Relaxed surfaces of Al23B50 (P-1)

Miller indices refer to the conventional cell with roughly a = 6.1 Å, b = 10.2 Å, c = 10.2 Å, alpha = 95.8°, beta = 96.8°, gamma = 95.7°. A slab's termination, or an adsorbate's site, needn't be the most stable one. Unless it was free, the lattice is the bulk crystal's, which may come from another functional.

A (12-2) slab (92 Al and 200 B atoms), relaxed in r2SCAN with the first 123 atoms held:
292
Lattice="13.6963 0 0 4.8941 14.1169 0 0 0 26.8281" pbc="T T F"
B 4.573 0.009 11.796
B 9.138 0.011 11.787
B 7.51 0.57 11.802
B 12.072 0.568 11.799
B 1.313 1.129 11.805
B 10.444 1.127 11.813
B 4.244 1.697 11.803
B 13.379 1.696 11.808
B 2.616 2.253 11.814
B 7.178 2.256 11.818
B 5.55 2.826 11.805
B 10.115 2.828 11.807
B 8.484 3.389 11.803
B 13.054 3.386 11.831
B 2.29 3.956 11.803
B 11.424 3.956 11.807
B 5.231 4.518 11.813
B 14.354 4.521 11.805
B 3.598 5.085 11.804
B 8.161 5.085 11.801
B 11.099 5.649 11.804
B 6.526 5.651 11.815
B 9.468 6.207 11.792
B 14.029 6.214 11.805
B 3.271 6.782 11.805
B 12.399 6.785 11.828
B 6.202 7.339 11.792
B 15.336 7.339 11.792
B 4.578 7.916 11.809
B 9.141 7.916 11.809
B 7.509 8.473 11.796
B 12.077 8.47 11.773
B 10.447 9.042 11.796
B 15.008 9.049 11.809
B 4.254 9.604 11.785
B 13.377 9.606 11.796
B 7.182 10.171 11.797
B 16.316 10.17 11.8
B 5.549 10.737 11.788
B 10.122 10.735 11.796
B 8.49 11.299 11.798
B 13.052 11.299 11.794
B 11.422 11.869 11.769
B 15.992 11.867 11.798
B 5.23 12.43 11.796
B 14.361 12.428 11.794
B 8.164 13.002 11.787
B 17.298 12.999 11.783
B 6.536 13.558 11.798
B 11.098 13.559 11.793
Al 9.789 4.529 13.35
Al 15.657 5.671 13.347
Al 5.883 1.114 13.428
Al 11.723 2.26 13.413
Al 1.002 2.831 13.414
Al 3.911 3.392 13.414
Al 6.887 3.963 13.415
Al 12.727 5.11 13.4
Al 4.893 6.234 13.408
Al 7.878 6.87 13.415
Al 10.711 7.424 13.407
Al 13.734 8.01 13.405
Al 16.577 8.543 13.404
Al 5.968 9.065 13.414
Al 11.752 10.17 13.414
Al 17.536 11.275 13.414
Al 6.927 11.797 13.423
Al 9.77 12.33 13.423
Al 12.793 12.916 13.421
Al 15.626 13.471 13.413
Al 4.915 14.106 13.42
Al 2.953 0.553 13.481
Al 8.82 1.695 13.478
B 4.581 0.01 15.023
B 9.142 0.017 15.036
B 7.511 0.575 15.023
B 12.084 0.572 15.012
B 1.316 1.139 15.024
B 10.449 1.138 15.027
B 4.256 1.703 15.023
B 13.379 1.706 15.015
B 2.624 2.267 15.025
B 7.186 2.268 15.021
B 5.556 2.837 14.996
B 10.126 2.835 15.025
B 8.495 3.396 15.021
B 13.06 3.398 15.023
B 2.298 3.97 15.014
B 11.431 3.967 15.01
B 5.231 4.528 15.02
B 14.366 4.526 15.025
B 3.601 5.094 15.023
B 8.166 5.096 15.014
B 6.538 5.655 15.029
B 11.1 5.653 15.026
B 9.472 6.212 15.04
B 14.037 6.215 15.032
B 3.272 6.782 15.03
B 12.406 6.781 15.035
B 6.206 7.341 15.045
B 15.34 7.338 15.041
B 4.577 7.911 15.032
B 9.143 7.913 15.034
B 7.512 8.474 15.03
B 10.452 9.041 15.034
B 15.014 9.042 15.03
B 4.259 9.603 15.04
B 13.382 9.606 15.032
B 7.188 10.171 15.028
B 16.322 10.17 15.031
B 5.553 10.737 15.042
B 10.127 10.734 15.031
B 8.496 11.292 15.019
B 13.057 11.299 15.032
B 15.995 11.867 15.032
B 5.23 12.424 15.019
B 14.363 12.424 15.019
B 8.168 13.001 15.036
B 17.302 13.001 15.036
B 6.537 13.559 15.023
B 11.105 13.556 15
B 12.082 8.471 15.058
B 11.427 11.87 15.055
Al 8.72 1.666 6.996
Al 11.719 2.293 6.962
Al 1.001 2.794 7.022
Al 12.733 5.038 7
Al 13.744 8.032 7.026
Al 12.75 13.006 7.042
Al 13.721 0.077 7.087
Al 6.911 3.911 7.073
Al 14.604 10.697 7.078
Al 9.786 4.478 7.179
Al 15.61 5.628 7.207
B 10.434 1.126 8.547
B 5.218 4.503 8.534
B 3.591 5.083 8.529
B 9.464 6.215 8.538
B 3.276 6.777 8.534
B 12.397 6.779 8.511
B 17.285 12.989 8.55
B 4.562 0.002 8.601
B 9.142 -0.001 8.615
B 7.503 0.559 8.645
B 12.061 0.575 8.56
B 1.304 1.129 8.638
B 4.24 1.684 8.592
B 7.183 2.248 8.614
B 2.613 2.256 8.568
B 5.539 2.817 8.574
B 13.04 3.379 8.588
B 2.279 3.944 8.586
B 8.155 5.078 8.594
B 6.516 5.649 8.566
B 11.105 5.64 8.555
B 6.199 7.328 8.63
B 15.318 7.35 8.562
B 4.57 7.91 8.594
B 9.135 7.901 8.596
B 7.503 8.45 8.646
B 12.071 8.467 8.575
B 10.441 9.025 8.618
B 15.007 9.034 8.634
B 4.24 9.587 8.607
B 7.18 10.147 8.637
B 16.305 10.162 8.579
B 5.545 10.713 8.604
B 10.113 10.71 8.622
B 8.483 11.282 8.619
B 11.415 11.852 8.59
B 15.979 11.853 8.557
B 5.22 12.409 8.565
B 14.356 12.429 8.622
B 8.167 12.979 8.601
B 6.532 13.546 8.585
B 11.095 13.547 8.595
B 13.37 1.7 8.71
B 10.109 2.828 8.669
B 8.492 3.387 8.722
B 11.414 3.947 8.69
B 14.335 4.524 8.682
B 14.02 6.201 8.675
B 13.365 9.606 8.673
B 13.042 11.288 8.657
Al 4.818 6.2 10.049
Al 2.961 0.559 10.071
Al 5.84 1.137 10.084
Al 3.88 3.447 10.06
Al 7.873 6.742 10.085
Al 10.732 7.277 10.073
Al 2.937 8.401 10.094
Al 5.867 9.022 10.067
Al 8.816 9.582 10.12
Al 11.716 10.139 10.119
Al 3.912 11.274 10.06
Al 6.859 11.835 10.066
Al 9.775 12.406 10.066
Al 15.674 13.542 10.098
Al 8.823 1.748 10.208
Al 11.697 2.309 10.201
Al 1.031 2.894 10.197
Al 6.892 3.99 10.173
Al 12.708 5.096 10.199
Al 13.75 7.86 10.187
Al 14.697 10.722 10.247
Al 12.719 12.983 10.18
Al 4.904 14.087 10.163
Al 5.887 1.135 16.601
Al 11.731 2.251 16.645
Al 3.89 3.341 16.645
Al 6.909 3.922 16.643
Al 9.786 4.464 16.634
Al 8.814 9.613 16.586
Al 9.737 12.472 16.636
Al 12.766 13.037 16.632
Al 15.652 13.581 16.63
Al 7.82 6.781 16.733
Al 10.785 7.35 16.651
Al 11.788 10.184 16.718
Al 14.698 10.723 16.692
Al 6.877 11.927 16.746
Al 0.117 0.018 16.77
Al 1.032 2.77 16.772
Al 12.769 5.08 16.756
Al 1.972 5.646 16.774
Al 4.915 6.228 16.77
Al 13.73 7.926 16.772
Al 2.955 8.486 16.769
Al 5.9 9.042 16.773
Al 3.943 11.303 16.763
B 9.148 0.026 18.143
B 10.44 1.14 18.136
B 4.608 0.01 18.166
B 7.524 0.575 18.172
B 12.091 0.571 18.221
B 4.281 1.691 18.151
B 2.63 2.264 18.245
B 7.202 2.26 18.176
B 5.572 2.813 18.187
B 10.113 2.82 18.154
B 8.503 3.378 18.164
B 11.43 3.962 18.247
B 5.246 4.517 18.241
B 14.366 4.522 18.232
B 3.613 5.086 18.244
B 11.111 5.647 18.227
B 9.473 6.213 18.228
B 14.05 6.21 18.231
B 3.283 6.785 18.215
B 6.215 7.341 18.25
B 15.35 7.343 18.209
B 4.592 7.91 18.216
B 9.151 7.904 18.182
B 7.526 8.472 18.245
B 12.092 8.483 18.242
B 10.466 9.049 18.165
B 15.022 9.054 18.212
B 4.268 9.613 18.21
B 13.403 9.614 18.238
B 7.208 10.169 18.25
B 16.328 10.176 18.205
B 5.569 10.744 18.221
B 10.146 10.734 18.209
B 8.506 11.301 18.247
B 16.004 11.869 18.238
B 5.249 12.418 18.244
B 14.37 12.43 18.237
B 17.311 13.002 18.241
B 11.115 13.566 18.196
B 1.318 1.126 18.308
B 13.388 1.708 18.298
B 13.067 3.392 18.269
B 2.301 3.955 18.272
B 8.179 5.086 18.272
B 6.548 5.648 18.288
B 12.414 6.782 18.251
B 13.07 11.303 18.272
B 11.44 11.866 18.264
B 8.192 12.98 18.27
B 6.54 13.554 18.295
Al 2.999 0.582 19.637
Al 8.81 1.697 19.764
Al 11.701 2.234 19.772
Al 3.955 3.351 19.759
Al 6.881 3.909 19.813
Al 9.814 4.502 19.834
Al 10.735 7.397 19.769
Al 8.896 9.562 19.758
Al 9.794 12.414 19.826
Al 12.764 13.044 19.798
Al 15.67 13.596 19.751
Al 5.908 1.123 19.866

A (010) slab (46 Al and 100 B atoms), relaxed in r2SCAN:
146
Lattice="6.1005 0 0 1.2138 10.1252 0 0 0 32.7952" pbc="T T F"
B 1.164 1.234 7.088
B 2.882 5.329 7.087
B 6.787 7.357 7.111
Al 2.912 7.548 7.106
B 4.575 9.355 7.104
Al 6.787 9.583 7.148
Al 3.383 1.472 7.202
B 5.048 3.255 7.21
Al 1.173 3.479 7.292
Al 5.116 5.487 7.28
B 5.752 1.78 7.599
B 3.526 3.853 7.596
B 1.375 5.9 7.648
B 3.07 9.91 7.647
B 5.281 7.914 7.656
B 4.996 0.994 8.981
B 2.819 3.031 8.984
B 0.619 5.068 8.998
B 4.536 7.111 9.026
B 2.321 9.102 9.004
Al 1.161 1.368 9.328
Al 2.999 5.325 9.323
Al 6.847 7.387 9.345
Al 4.627 9.426 9.341
B 3.546 1.624 9.644
B 1.345 3.65 9.65
B 5.259 5.687 9.673
B 3.066 7.709 9.688
B 6.951 9.717 9.651
B 2.8 0.819 10.992
B 0.625 2.86 11.013
B 4.522 4.886 11.013
B 2.319 6.894 11.009
B 6.231 8.94 11.02
Al 3.017 3.168 11.241
Al 5.141 1.148 11.314
Al 0.71 5.158 11.273
Al 4.676 7.264 11.374
Al 2.385 9.244 11.397
B 1.381 1.471 11.714
B 5.261 3.479 11.696
B 3.06 5.51 11.711
B 6.958 7.522 11.697
B 4.77 9.557 11.695
B 0.629 0.664 13.039
B 2.323 4.703 13.035
B 6.229 6.724 13.038
B 4.049 8.763 13.041
B 4.542 2.703 13.06
Al 0.757 2.971 13.348
Al 4.642 5.032 13.345
Al 3.019 0.896 13.352
Al 2.378 7.109 13.356
B 5.262 1.277 13.707
B 3.064 3.3 13.713
B 0.854 5.301 13.696
B 4.763 7.344 13.705
B 2.558 9.369 13.701
B 4.026 6.538 15.046
B 4.529 0.479 15.053
B 2.33 2.505 15.056
B 6.232 4.521 15.056
B 1.84 8.576 15.053
Al 0.724 0.736 15.337
Al 6.347 6.923 15.332
Al 4.214 8.888 15.316
Al 4.648 2.799 15.397
Al 2.436 4.838 15.405
B 3.062 1.104 15.736
B 0.865 3.111 15.73
B 4.765 5.133 15.715
B 2.58 7.165 15.735
B 6.473 9.191 15.73
B 2.329 0.299 17.066
B 6.233 2.306 17.059
B 4.036 4.344 17.065
B 1.828 6.37 17.06
B 5.744 8.402 17.081
Al 4.647 0.611 17.398
Al 1.972 8.697 17.39
Al 2.47 2.674 17.458
Al 6.294 4.647 17.479
Al 4.162 6.612 17.463
B 0.864 0.905 17.739
B 4.766 2.931 17.742
B 2.568 4.959 17.742
B 6.483 6.997 17.749
B 4.276 9.014 17.74
B 0.13 0.11 19.082
B 4.033 2.133 19.088
B 1.85 4.167 19.094
B 5.746 6.192 19.09
B 3.554 8.234 19.099
Al 2.438 0.439 19.447
Al 6.276 2.514 19.443
Al 2.03 6.426 19.439
Al 5.866 8.503 19.45
B 4.753 0.707 19.735
B 2.565 2.746 19.756
B 6.46 4.773 19.754
B 4.28 6.811 19.757
B 2.085 8.832 19.76
B 1.814 1.939 21.081
B 5.738 3.979 21.1
B 3.55 6.013 21.098
B 1.348 8.025 21.084
B 5.248 10.056 21.099
Al 2.024 4.291 21.398
Al 5.833 6.271 21.421
Al 4.154 2.262 21.482
Al 3.698 8.377 21.522
Al 0.177 0.242 21.555
B 2.569 0.55 21.782
B 0.394 2.591 21.803
B 4.277 4.595 21.775
B 2.089 6.642 21.787
B 5.987 8.649 21.782
B 3.558 3.818 23.144
B 1.342 5.826 23.107
B 5.25 7.848 23.122
B 3.064 9.885 23.145
B 5.749 1.786 23.151
Al 3.661 6.148 23.45
Al 2.034 2.042 23.468
Al 5.881 4.109 23.454
Al 1.409 8.21 23.473
B 0.375 0.379 23.811
B 4.299 2.416 23.814
B 2.087 4.433 23.791
B 5.973 6.425 23.769
B 3.789 8.467 23.797
B 1.338 3.625 25.148
B 5.228 5.622 25.139
B 3.033 7.636 25.147
B 3.543 1.63 25.196
B 6.983 9.682 25.199
Al 5.393 8.048 25.515
Al 3.235 10.056 25.503
B 4.247 0.155 25.585
Al 5.912 1.938 25.593
Al 3.722 3.952 25.648
B 2.03 2.176 25.707
B 5.934 4.181 25.691
Al 1.496 5.988 25.689
B 3.721 6.178 25.684
B 1.526 8.206 25.708

A (01-2) slab (69 Al and 150 B atoms), relaxed in r2SCAN with the first 87 atoms held:
219
Lattice="6.1005 0 0 -2.9492 21.6743 0 0 0 28.129" pbc="T T F"
B -0.12 10.192 11.297
Al 2.665 18.501 11.321
B 2.321 5.159 11.371
Al 3.967 3.382 11.454
B 0.598 11.739 11.543
B -1.846 16.773 11.468
B 5.492 1.67 11.679
B -1.118 18.308 11.732
B 0.117 3.214 11.929
B 3.776 8.243 11.863
Al 1.677 1.496 12.031
B 2.057 14.82 12.045
Al 0.49 16.533 11.951
B 4.494 9.791 12.11
Al 0.052 8.112 12.249
B 0.343 21.399 12.239
B 2.788 16.363 12.299
B 1.581 6.288 12.438
B 4.025 1.259 12.504
Al -1.797 14.633 12.529
B -0.154 12.882 12.597
B 2.309 7.838 12.682
Al 2.662 21.22 12.659
Al 3.91 6.108 12.826
B -1.851 19.449 12.8
B 0.594 14.416 12.863
B 5.489 4.347 13.013
Al 2.183 12.671 13.025
B -1.124 20.995 13.038
B 3.771 10.926 13.188
Al 0.456 19.234 13.224
B 0.116 5.894 13.251
Al 1.703 4.123 13.391
B 2.056 17.505 13.368
B 3.289 2.409 13.547
Al 0.062 10.71 13.521
B -1.581 12.46 13.453
B 2.784 19.054 13.613
B 4.022 3.944 13.811
B 1.577 8.979 13.752
Al -1.788 17.231 13.801
B -0.129 15.551 13.94
Al 5.638 2.172 14.019
B 2.308 10.523 14.005
B 1.097 0.454 14.121
Al 3.875 8.809 14.099
B 0.589 17.099 14.187
B -0.618 7.034 14.319
B 1.823 1.998 14.372
B 3.767 13.603 14.507
Al 3.347 0.286 14.597
B 0.111 8.57 14.583
Al 1.7 6.841 14.729
B 2.044 20.183 14.679
B -1.615 15.15 14.753
B 5.733 0.051 14.943
B 3.286 5.087 14.874
Al 0.056 13.47 14.886
B 4.019 6.629 15.127
B 1.584 11.646 15.097
Al -1.736 20.059 15.144
Al -0.506 4.873 15.312
B 2.305 13.198 15.326
B -0.151 18.241 15.257
B 1.091 3.141 15.443
Al 3.902 11.467 15.457
B 0.598 19.772 15.512
B -0.623 9.71 15.642
Al 2.184 17.955 15.625
B 1.813 4.693 15.672
B 3.764 16.288 15.826
Al 3.34 2.87 15.883
B 0.111 11.252 15.895
B 5.011 1.189 16.016
Al 1.696 9.498 16.04
B -1.597 17.83 16.09
B 3.286 7.77 16.186
Al 0.049 16.054 16.172
B -0.371 2.736 16.262
B 1.574 14.341 16.397
B 4.014 9.305 16.45
B 2.299 15.885 16.648
B -0.142 20.914 16.582
Al -0.478 7.53 16.67
B 3.526 0.788 16.829
B 1.088 5.816 16.764
Al 3.859 14.167 16.75
Al 4.623 3.756 7.24
B 0.478 10.621 7.163
Al 2.301 4.883 7.285
B 1.115 12.085 7.335
B -1.239 17.179 7.299
B -0.019 2.144 7.523
Al 2.647 10.423 7.489
B -0.573 18.668 7.466
B 0.625 3.662 7.552
B 4.302 8.697 7.658
B -1.12 10.229 7.718
Al 0.902 17.003 7.665
B 2.586 15.334 7.81
Al 0.416 8.522 7.859
Al -1.248 15.111 7.921
B 3.272 16.846 7.917
B 3.828 0.232 7.976
Al 2.079 2.034 7.95
B 4.5 1.727 8.116
B 2.023 6.839 8.086
Al 2.774 13.219 8.096
Al 1.127 19.796 8.052
Al 0.027 0.084 8.226
B 0.374 13.378 8.227
Al 4.336 6.597 8.302
B 2.795 8.297 8.323
B -1.332 19.942 8.394
B 1.124 14.865 8.546
B -0.163 4.893 8.552
B -0.57 21.438 8.727
B 0.567 6.397 8.829
B 4.23 11.453 8.763
B -1.138 12.971 9.003
B 2.508 18.027 8.984
B 3.759 2.911 9.217
B 3.242 19.562 9.206
Al 0.492 11.203 9.307
B 4.481 4.453 9.43
Al -1.266 17.846 9.409
B 2.089 9.438 9.487
B 2.813 10.971 9.715
B 0.399 16.001 9.678
B 1.639 0.906 9.849
Al 4.326 9.272 9.882
B 1.111 17.552 9.921
B -0.133 7.502 9.981
Al 2.692 15.82 10.003
B 2.35 2.457 10.098
Al 3.986 0.762 10.169
B 0.608 9.043 10.236
B -1.834 14.087 10.163
Al 2.183 7.277 10.342
B -1.093 15.613 10.428
B 2.568 20.648 10.387
B 3.782 5.568 10.547
Al 0.49 13.851 10.514
B 0.146 0.512 10.628
Al 0.074 5.223 10.738
B 2.06 12.145 10.734
Al -1.196 20.444 10.664
B 4.528 7.092 10.815
B 0.358 18.706 10.938
B 2.786 13.69 10.951
B 1.609 3.605 11.145
Al 4.303 11.9 11.098
B 1.095 20.253 11.187
B -0.641 12.402 16.94
B 1.824 7.364 17.019
Al 2.247 20.745 17.044
B 0.094 13.939 17.204
B -2.34 18.961 17.161
B 4.966 3.889 17.311
Al 3.376 5.619 17.293
B -1.606 20.507 17.394
B 3.262 10.453 17.509
Al 1.664 12.23 17.452
B -0.384 5.412 17.574
Al -0.04 18.802 17.632
Al 1.193 3.637 17.737
B 1.548 17.036 17.715
B 3.996 11.992 17.753
B 2.793 1.93 17.898
B 1.062 8.522 18.036
Al -0.533 10.276 17.954
B 2.288 18.566 17.96
Al -2.24 16.827 18.121
B 3.519 3.476 18.161
B -0.667 15.1 18.202
Al 5.165 1.682 18.254
B 1.768 10.077 18.279
B -2.352 21.666 18.424
Al 3.444 8.224 18.538
B 0.05 16.651 18.452
B 1.311 1.532 18.645
Al 1.732 14.806 18.708
B 5.04 6.501 18.752
Al -0.035 21.434 18.839
B 3.318 13.085 18.924
B -0.339 8.047 18.969
B 4.043 14.624 19.136
B 1.598 19.674 19.131
B 2.759 4.621 19.261
B 1.031 11.223 19.395
B 2.331 21.194 19.374
B 3.512 6.13 19.566
B -0.679 17.793 19.583
B 1.796 12.709 19.734
B 0.566 2.681 19.769
Al 5.102 4.36 19.849
B 1.28 4.164 19.946
Al 1.051 6.273 19.912
B 0.075 19.281 19.907
B -1.111 9.23 20.03
Al 3.396 10.964 20.03
Al -0.657 12.866 20.029
B -0.426 10.744 20.143
Al -2.342 19.436 20.133
B 3.279 15.805 20.21
Al 1.688 17.533 20.186
Al 2.954 2.456 20.291
Al 1.266 9.077 20.286
B -2.137 17.315 20.32
B 4.514 0.735 20.411
B 5.175 2.274 20.463
B 2.743 7.407 20.48
Al -0.449 15.646 20.458
B 3.401 8.9 20.648
Al 0.765 0.561 20.652
B 1.027 13.985 20.653
B 1.689 15.472 20.82
B -0.67 20.566 20.818
B 2.921 0.368 20.983

A (110) slab (69 Al and 150 B atoms), relaxed in r2SCAN with the first 95 atoms held:
219
Lattice="10.1977 0 0 0.2871 12.378 0 0 0 28.8403" pbc="T T F"
Al 8.247 9.841 11.209
B 0.446 10.267 11.198
B 5.98 9.526 11.324
B 3.516 2.977 11.391
B 9.026 2.235 11.535
Al 1.16 2.704 11.474
Al 4.561 7.725 11.618
B 6.85 8.064 11.6
B 2.197 7.336 11.726
B 9.909 0.782 11.795
B 5.254 0.05 11.923
Al 7.538 0.381 11.903
B 3.07 5.874 11.994
B 8.596 5.141 12.126
B 6.412 10.966 12.201
B 1.754 10.231 12.325
Al 4.144 10.635 12.322
B 9.473 3.677 12.39
B 4.821 2.955 12.512
Al 7.155 3.304 12.46
Al 0.304 8.304 12.635
B 2.638 8.777 12.581
B 8.147 8.034 12.74
B 5.691 1.485 12.782
B 1.023 0.749 12.917
Al 3.426 1.078 12.895
Al 6.723 6.227 13.049
B 9.034 6.571 12.983
B 4.394 5.848 13.106
Al 10.042 11.277 13.244
B 2.173 11.657 13.187
B 7.731 10.933 13.311
Al 2.854 4.049 13.398
B 5.257 4.378 13.376
B 0.589 3.642 13.511
B 8.618 9.471 13.553
B 3.929 8.728 13.713
Al 6.263 9.2 13.658
Al 9.323 1.823 13.833
B 1.459 2.172 13.782
B 7.004 1.45 13.903
Al 2.423 6.87 13.971
B 4.813 7.274 13.968
B 0.155 6.539 14.092
B 8.169 12.364 14.167
B 3.497 11.631 14.299
Al 8.939 4.746 14.39
B 1.026 5.077 14.37
B 6.568 4.344 14.498
B 4.37 10.169 14.567
B 9.915 9.441 14.693
Al 2.007 9.78 14.675
Al 5.12 2.423 14.82
B 7.452 2.892 14.758
B 2.764 2.15 14.902
B 0.587 7.979 14.969
B 6.121 7.237 15.095
Al 8.518 7.664 15.084
Al 1.341 0.306 15.236
B 3.651 0.686 15.156
B 9.497 12.346 15.269
Al 4.667 5.392 15.419
B 6.997 5.773 15.355
B 2.339 5.046 15.497
B 10.353 10.873 15.548
Al 8.019 10.503 15.618
B 3.215 3.582 15.739
B 5.685 10.133 15.689
Al 0.887 3.236 15.817
B 8.755 2.855 15.881
Al 4.213 8.322 16
B 6.542 8.66 15.967
B 9.631 1.39 16.141
B 1.903 7.942 16.08
Al 7.234 0.964 16.152
B 4.967 0.649 16.267
B 2.79 6.478 16.334
Al 0.433 6.205 16.417
B 8.3 5.736 16.478
B 6.124 11.565 16.543
Al 3.834 11.226 16.561
B 9.183 4.283 16.738
B 1.471 10.837 16.669
Al 6.812 3.882 16.846
B 4.528 3.551 16.866
B 2.344 9.375 16.937
B 5.399 2.089 17.144
B 7.87 8.642 17.069
B 0.74 1.354 17.268
Al 3.131 1.758 17.265
B 8.747 7.178 17.333
Al 6.429 6.805 17.403
B 4.095 6.455 17.455
B 1.912 12.278 17.523
Al 9.776 11.805 17.578
Al 8.285 9.12 6.995
B 6.112 8.84 7.239
Al 0.312 10.498 7.198
B 9.189 1.55 7.337
B 10.171 0.248 7.451
Al 4.795 7.138 7.512
B 6.959 7.459 7.456
B 2.384 6.676 7.561
Al 8.163 12.229 7.636
B 5.76 11.791 7.71
Al 0.997 4.951 7.83
B 3.247 5.302 7.759
Al 4.379 10.009 7.84
B 6.659 10.389 7.804
B 8.869 4.471 7.901
Al 7.461 2.694 7.974
B 9.758 3.063 8.013
B 2.089 9.632 7.998
Al 0.59 7.848 8.177
B 2.858 8.172 8.248
Al 3.673 0.485 8.307
B 5.098 2.278 8.26
Al 7 5.493 8.257
Al 3.214 3.262 8.446
B 8.455 7.387 8.352
B 1.369 0.147 8.497
B 5.935 0.854 8.478
B 9.308 5.957 8.615
B 4.658 5.203 8.759
B 2.475 11.066 8.818
B 8.057 10.333 8.932
B 5.545 3.759 8.98
B 0.952 3.05 9.097
B 8.909 8.864 9.189
B 1.823 1.603 9.361
B 4.166 8.107 9.425
Al 9.731 1.168 9.454
B 7.258 0.823 9.629
B 5.048 6.642 9.687
B 0.391 5.919 9.826
Al 2.693 6.265 9.794
Al 6.128 11.286 9.89
B 8.44 11.75 9.854
B 3.765 11.018 9.991
Al 9.215 4.144 10.138
B 1.284 4.469 10.069
B 6.842 3.73 10.163
Al 2.262 9.237 10.223
B 4.635 9.556 10.238
B 10.204 8.837 10.333
B 7.709 2.266 10.427
Al 5.362 1.901 10.47
B 3.064 1.542 10.568
Al 8.7 7.001 10.613
B 0.851 7.364 10.625
B 3.929 0.079 10.819
B 6.394 6.619 10.764
Al 1.872 12.088 10.77
B 9.766 11.724 10.939
Al 4.932 4.789 11.006
B 7.257 5.157 11.03
B 2.623 4.433 11.153
B 4.969 4.992 17.717
B 7.437 11.537 17.678
B 0.301 4.253 17.855
Al 2.704 4.599 17.939
B 8.314 10.076 17.913
B 3.692 9.36 18.023
B 1.162 2.784 18.132
Al 6.018 9.728 18.065
B 6.75 2.056 18.233
Al 9.063 2.423 18.255
B 4.538 7.89 18.297
B 10.074 7.148 18.438
Al 2.168 7.536 18.356
B 7.631 0.604 18.484
Al 5.294 0.293 18.594
B 3.227 12.237 18.64
B 0.729 5.674 18.72
B 6.302 4.962 18.802
Al 8.626 5.331 18.802
Al 1.716 10.378 18.904
B 4.113 10.785 18.888
B 9.66 10.05 18.98
B 7.197 3.505 19.054
B 2.497 2.749 19.203
B 0.338 8.597 19.218
Al 8.161 8.245 19.329
B 3.384 1.302 19.449
B 5.797 7.839 19.497
Al 0.973 0.93 19.572
B 8.861 0.544 19.724
B 6.669 6.387 19.74
B 2 5.638 19.925
B 5.433 10.753 20.04
B 10.014 11.472 19.967
B 8.518 3.475 20.232
B 2.852 4.181 20.171
Al 4.372 6.106 20.329
B 6.265 9.3 20.344
B 1.669 8.554 20.385
Al 3.931 8.896 20.54
B 4.707 1.245 20.616
Al 6.955 1.661 20.634
B 9.338 2.027 20.56
B 2.509 7.132 20.58
Al 7.725 11.254 20.66
Al 10.334 6.746 20.849
B 5.84 12.218 20.792
Al 0.559 3.96 20.924
B 8.021 6.353 20.87
Al 6.493 4.421 20.993
B 8.879 4.946 21.009
Al 3.511 11.754 21.029
B 4.307 4.099 21.1
B 2.142 10.016 21.114
B 1.223 11.422 21.055
Al 9.95 9.561 21.218
B 5.162 2.734 21.293
B 7.723 9.227 21.297
Al 2.899 2.312 21.389
B 0.589 1.903 21.535
B 8.591 7.871 21.489
B 1.484 0.582 21.688
